Relaxed surfaces of CaIrO3 (Pnma)

Miller indices refer to the conventional cell with roughly a = 5.6 Å, b = 7.6 Å, c = 5.3 Å. A slab's termination, or an adsorbate's site, needn't be the most stable one. Unless it was free, the lattice is the bulk crystal's, which may come from another functional.

A (010) slab with NH3 added as an adsorbate (16 Ca, 3 H, 16 Ir, 1 N and 48 O atoms, net moment 7.3 μB), relaxed in RPBE with the first 40 atoms held:
84
Lattice="5.4123 5.6952 0 -5.4123 5.6952 0 0 0 29.0812" pbc="T T F"
O -2.319 2.676 6.205
O -0.387 5.524 6.205
O 5.025 5.524 6.205
O -2.319 8.371 6.205
Ca -0.11 3.242 6.433
Ca -2.596 6.09 6.433
Ca 2.816 6.09 6.433
Ca -0.11 8.937 6.433
O 1.012 1.744 7.766
O -3.718 4.592 7.766
O 1.694 4.592 7.766
O 1.012 7.439 7.766
Ir 2.691 2.846 8.186
Ir -5.397 5.694 8.186
Ir 0.015 5.694 8.186
Ir 2.691 8.541 8.186
O -1 3.934 8.552
O -1.706 6.782 8.552
O 3.706 6.782 8.552
O -1 9.629 8.552
Ca -0.093 2.499 10.159
O 2.13 3.092 10.159
Ca -2.613 5.347 10.159
Ca 2.799 5.347 10.159
O -4.836 5.94 10.159
O 0.576 5.94 10.159
Ca -0.093 8.195 10.159
O 2.13 8.787 10.159
O -1.042 3.972 11.692
O -1.664 6.819 11.692
O 3.748 6.819 11.692
O -1.042 9.667 11.692
Ir 0 0 12.108
Ir -2.706 2.848 12.108
Ir 2.706 2.848 12.108
Ir 0 5.695 12.108
O 1.042 1.723 12.524
O -3.748 4.571 12.524
O 1.664 4.571 12.524
O 1.042 7.419 12.524
O -2.133 2.625 14.048
Ca 0.107 3.194 14.069
O 4.833 5.448 14.056
O -0.563 5.467 14.058
Ca -2.799 6.036 14.056
Ca 2.609 6.038 14.06
O -2.145 8.307 14.055
Ca 0.092 8.882 14.064
O 1.064 7.376 15.549
O 1.054 1.686 15.584
O -3.753 4.536 15.558
O 1.659 4.542 15.573
Ir -0.001 5.673 16.025
Ir -2.706 8.513 16.019
Ir 2.711 8.519 16.01
Ir 0.019 11.362 16.011
O -1.039 3.956 16.434
O -1.667 6.798 16.434
O 3.768 6.806 16.414
O -1.034 9.64 16.417
O 2.065 3.096 17.907
O 0.611 5.964 17.922
O 2.068 8.768 17.891
Ca -0.17 2.461 18.008
Ca -2.575 5.341 18.02
Ca 2.85 5.342 17.954
O -4.796 5.881 17.976
Ca -0.186 8.214 18.031
O 3.898 6.853 19.429
O -1.314 9.708 19.43
O -1.272 3.995 19.454
O -1.503 6.864 19.465
Ir 0.101 5.466 19.888
Ir -2.896 8.306 19.898
Ir 2.509 8.324 19.886
Ir 0.012 11.2 19.935
O 1.383 4.132 20.434
O 1.272 6.973 20.434
O 1.388 9.819 20.443
O -4.166 6.999 20.464
N 4.829 5.304 21.946
H 3.847 5.014 21.989
H 0.003 10.277 22.378
H 4.944 6.183 22.457

A (010) slab (16 Ca, 16 Ir and 48 O atoms, net moment 7.3 μB), relaxed in RPBE with the first 40 atoms held:
80
Lattice="5.4123 5.6952 0 -5.4123 5.6952 0 0 0 29.0812" pbc="T T F"
O -2.319 2.676 6.205
O -0.387 5.524 6.205
O 5.025 5.524 6.205
O -2.319 8.371 6.205
Ca -0.11 3.242 6.433
Ca -2.596 6.09 6.433
Ca 2.816 6.09 6.433
Ca -0.11 8.937 6.433
O 1.012 1.744 7.766
O -3.718 4.592 7.766
O 1.694 4.592 7.766
O 1.012 7.439 7.766
Ir 2.691 2.846 8.186
Ir -5.397 5.694 8.186
Ir 0.015 5.694 8.186
Ir 2.691 8.541 8.186
O -1 3.934 8.552
O -1.706 6.782 8.552
O 3.706 6.782 8.552
O -1 9.629 8.552
Ca -0.093 2.499 10.159
O 2.13 3.092 10.159
Ca -2.613 5.347 10.159
Ca 2.799 5.347 10.159
O -4.836 5.94 10.159
O 0.576 5.94 10.159
Ca -0.093 8.195 10.159
O 2.13 8.787 10.159
O -1.042 3.972 11.692
O -1.664 6.819 11.692
O 3.748 6.819 11.692
O -1.042 9.667 11.692
Ir 0 0 12.108
Ir -2.706 2.848 12.108
Ir 2.706 2.848 12.108
Ir 0 5.695 12.108
O 1.042 1.723 12.524
O -3.748 4.571 12.524
O 1.664 4.571 12.524
O 1.042 7.419 12.524
O -2.137 2.617 14.054
Ca 0.1 3.189 14.062
O -0.568 5.464 14.055
O 4.843 5.463 14.055
Ca -2.804 6.037 14.06
Ca 2.607 6.036 14.062
O -2.137 8.312 14.054
Ca 0.099 8.884 14.063
O 1.06 1.678 15.553
O -3.762 4.525 15.555
O 1.649 4.525 15.557
O 1.061 7.373 15.554
Ir 0.004 5.665 16.019
Ir -2.708 8.511 16.018
Ir 2.705 8.512 16.017
Ir 0.005 11.359 16.017
O -1.047 3.955 16.438
O -1.657 6.803 16.439
O 3.755 6.803 16.435
O -1.046 9.647 16.437
O 2.075 3.082 17.916
O -4.782 5.935 17.914
O 0.632 5.933 17.916
O 2.075 8.776 17.915
Ca -0.169 2.487 18.015
Ca -2.54 5.333 18.013
Ca 2.876 5.333 18.011
Ca -0.168 8.181 18.016
O -1.271 3.993 19.454
O -1.44 6.842 19.455
O 3.971 6.842 19.453
O -1.269 9.69 19.455
Ir 0.145 5.408 19.883
Ir -2.855 8.256 19.884
Ir 2.556 8.255 19.884
Ir 0.145 11.104 19.881
O 1.376 4.042 20.414
O -4.085 6.89 20.416
O 1.327 6.891 20.417
O 1.379 9.74 20.414
